Relaxed structures: R-3m KPrO2(10-14) on F-43m InAs(110)

3 cells of KPrO2(10-14) on 3 of InAs(110), with [20-2-1] along [1-1-2]; the film is strained by −0.6% and −3.6% in the plane and +1.8% along its normal. The learned potential PET-MAD placed the film on the substrate, for up to three pairs of terminations. DFT then relaxed up to 6 Å on each side of the interface, with the rest of the substrate held and the rest of the film rigid, and the same atoms of each slab alone.

The interface (33 As, 33 In, 21 K, 42 O and 21 Pr atoms), relaxed in r2SCAN+rVV10:
150
Lattice="4.3047 6.0877 0 -8.6093 6.0877 0 0 0 56" pbc="T T F"
As -2.147 1.722 7.47
As -6.452 7.81 7.47
As -2.147 7.81 7.47
In 0.003 0.433 8.202
In -4.302 6.521 8.202
In 0.003 6.521 8.202
In -2.143 3.034 9.781
In -6.447 9.122 9.781
In -2.143 9.122 9.781
As -4.296 4.554 9.904
As 0.009 4.554 9.904
As -4.296 10.642 9.904
As -2.148 1.553 11.997
As -6.453 7.641 11.997
As -2.148 7.641 11.997
In 0.003 0.021 12.056
In -4.301 6.109 12.056
In 0.003 6.109 12.056
In -2.152 3.044 14.173
In 2.152 3.044 14.173
As -4.305 4.566 14.173
As 0 4.566 14.173
In -2.152 9.132 14.173
As -4.305 10.653 14.173
In 0 0 16.326
As -2.152 1.522 16.326
In -4.305 6.088 16.326
In 0 6.088 16.326
As -6.457 7.61 16.326
As -2.152 7.61 16.326
In -2.152 3.044 18.478
In 2.152 3.044 18.478
As -4.305 4.566 18.478
As 0 4.566 18.478
In -2.152 9.132 18.478
As -4.305 10.653 18.478
In 0 0 20.63
As -2.152 1.522 20.63
In -4.305 6.088 20.63
In 0 6.088 20.63
As -6.457 7.61 20.63
As -2.152 7.61 20.63
In -2.152 3.044 22.782
In 2.152 3.044 22.782
As -4.305 4.566 22.782
As 0 4.566 22.782
In -2.152 9.132 22.782
As -4.305 10.653 22.782
In -4.311 6.108 24.894
In -0.017 6.095 24.908
As -6.461 7.63 24.945
As 2.159 7.589 24.911
As -2.162 7.639 24.956
In -4.292 12.15 24.974
As -4.287 4.497 27.002
As -0.01 4.499 27.035
In -2.14 2.92 27.127
In -6.414 9.121 27.13
In -2.205 9.171 27.125
As -4.32 10.732 27.21
In -4.37 6.471 28.667
In -0.009 6.472 28.71
In 0.015 0.181 29.362
As -2.201 7.742 29.371
As -6.425 7.849 29.42
As -2.223 1.733 29.464
O -4.312 11.633 31.329
K -2.917 4.467 32.021
K -0.101 2.52 32.103
Pr -3.693 9.387 32.196
K -5.875 6.387 32.3
Pr 2.054 5.513 32.358
Pr -0.716 7.635 32.407
O -1.409 9.838 32.386
O -0.252 5.205 32.49
O -3.183 7.142 32.586
O 1.591 7.775 32.553
O -6.067 9.255 32.635
O -3.753 9.448 34.59
O 2.022 5.378 34.699
O -0.892 7.38 34.741
Pr -0.401 5.029 34.937
Pr -3.265 7.071 34.944
K -5.41 4.039 34.986
Pr -6.114 9.11 34.952
K -2.546 2.014 35.072
K -8.266 6.074 35.054
O 0.123 2.709 35.205
O -2.734 4.762 35.218
O -5.644 6.768 35.208
O -0.441 4.961 37.422
O -3.311 6.99 37.422
O -6.181 9.019 37.422
Pr 0.052 2.626 37.638
Pr -2.818 4.655 37.638
K 2.2 5.672 37.638
Pr -5.688 6.685 37.638
K -0.67 7.702 37.638
K -3.54 9.731 37.638
O -2.329 2.32 37.854
O -5.199 4.349 37.854
O -8.069 6.379 37.854
O -0.024 2.507 40.081
O -2.894 4.536 40.081
O -5.764 6.565 40.081
Pr -2.401 2.201 40.298
Pr -5.271 4.23 40.298
K -0.253 5.247 40.298
Pr -8.141 6.26 40.298
K -3.123 7.277 40.298
K -5.992 9.306 40.298
O 2.393 5.954 40.514
O -0.477 7.983 40.514
O -3.347 10.012 40.514
O -2.477 2.082 42.741
O -5.347 4.111 42.741
O -8.217 6.14 42.741
K 0.164 2.793 42.958
K -2.706 4.822 42.958
Pr 2.32 5.835 42.958
K -5.575 6.852 42.958
Pr -0.549 7.864 42.958
Pr -3.419 9.893 42.958
O -0.06 5.529 43.174
O -2.93 7.558 43.174
O -5.8 9.587 43.174
O 2.221 5.703 45.408
O -0.649 7.732 45.408
O -3.518 9.761 45.408
K -2.312 2.337 45.632
K -5.182 4.366 45.632
K -8.052 6.395 45.632
Pr -0.138 5.412 45.686
Pr -3.008 7.441 45.686
Pr -5.878 9.47 45.686
O 0.342 3.047 45.914
O -2.528 5.076 45.914
O -5.397 7.105 45.914
O -0.265 5.232 48.079
O -3.135 7.261 48.079
O -6.005 9.291 48.079
Pr 0.195 2.842 48.286
Pr -2.675 4.872 48.286
Pr -5.545 6.901 48.286
O -2.11 2.624 48.357
O -4.98 4.653 48.357
O -7.85 6.683 48.357
K 2.408 5.972 48.495
K -0.462 8.001 48.495
K -3.331 10.03 48.495

The strained slab of R-3m KPrO2(10-14) alone (21 K, 42 O and 21 Pr atoms), relaxed in r2SCAN+rVV10:
84
Lattice="4.3047 6.0877 0 -8.6093 6.0877 0 0 0 30.24" pbc="T T F"
K -0.093 2.413 6.992
K -2.963 4.442 6.992
K -5.833 6.472 6.992
O 1.552 7.783 7.112
O -1.318 9.812 7.112
O -4.188 11.842 7.112
Pr 2.11 5.529 7.253
Pr -0.76 7.558 7.253
Pr -3.63 9.587 7.253
O -0.298 5.168 7.384
O -3.168 7.197 7.384
O -6.037 9.226 7.384
O 1.984 5.35 9.558
O -0.886 7.379 9.558
O -3.756 9.409 9.558
K -2.537 2.003 9.823
K -5.407 4.032 9.823
Pr -0.416 5.001 9.773
K -8.276 6.061 9.823
Pr -3.285 7.03 9.773
Pr -6.155 9.059 9.773
O 0.103 2.69 10.026
O -2.767 4.72 10.026
O -5.637 6.749 10.026
O -0.471 4.914 12.245
O -3.34 6.943 12.245
O -6.21 8.972 12.245
Pr 0.023 2.579 12.461
Pr -2.847 4.608 12.461
K 2.171 5.625 12.461
Pr -5.717 6.638 12.461
K -0.699 7.654 12.461
K -3.569 9.684 12.461
O -2.358 2.273 12.677
O -5.228 4.302 12.677
O -8.098 6.332 12.677
O -0.054 2.459 14.905
O -2.923 4.489 14.905
O -5.793 6.518 14.905
Pr -2.43 2.154 15.121
Pr -5.3 4.183 15.121
K -0.282 5.2 15.121
Pr -8.17 6.213 15.121
K -3.152 7.229 15.121
K -6.021 9.259 15.121
O 2.364 5.907 15.337
O -0.506 7.936 15.337
O -3.376 9.965 15.337
O -2.506 2.035 17.564
O -5.376 4.064 17.564
O -8.246 6.093 17.564
K 0.135 2.746 17.781
K -2.735 4.775 17.781
Pr 2.291 5.788 17.781
K -5.604 6.805 17.781
Pr -0.578 7.817 17.781
Pr -3.448 9.846 17.781
O -0.089 5.482 17.997
O -2.959 7.511 17.997
O -5.829 9.54 17.997
O 2.192 5.656 20.231
O -0.678 7.685 20.231
O -3.547 9.714 20.231
K -2.341 2.29 20.455
K -5.211 4.319 20.455
Pr -0.168 5.365 20.509
K -8.081 6.348 20.455
Pr -3.037 7.394 20.509
Pr -5.907 9.423 20.509
O 0.313 3 20.737
O -2.557 5.029 20.737
O -5.426 7.058 20.737
O -0.294 5.185 22.902
O -3.164 7.214 22.902
O -6.034 9.244 22.902
Pr 0.165 2.795 23.109
Pr -2.704 4.824 23.109
Pr -5.574 6.854 23.109
O -2.139 2.577 23.18
O -5.009 4.606 23.18
O -7.879 6.635 23.18
K 2.379 5.925 23.318
K -0.491 7.954 23.318
K -3.361 9.983 23.318
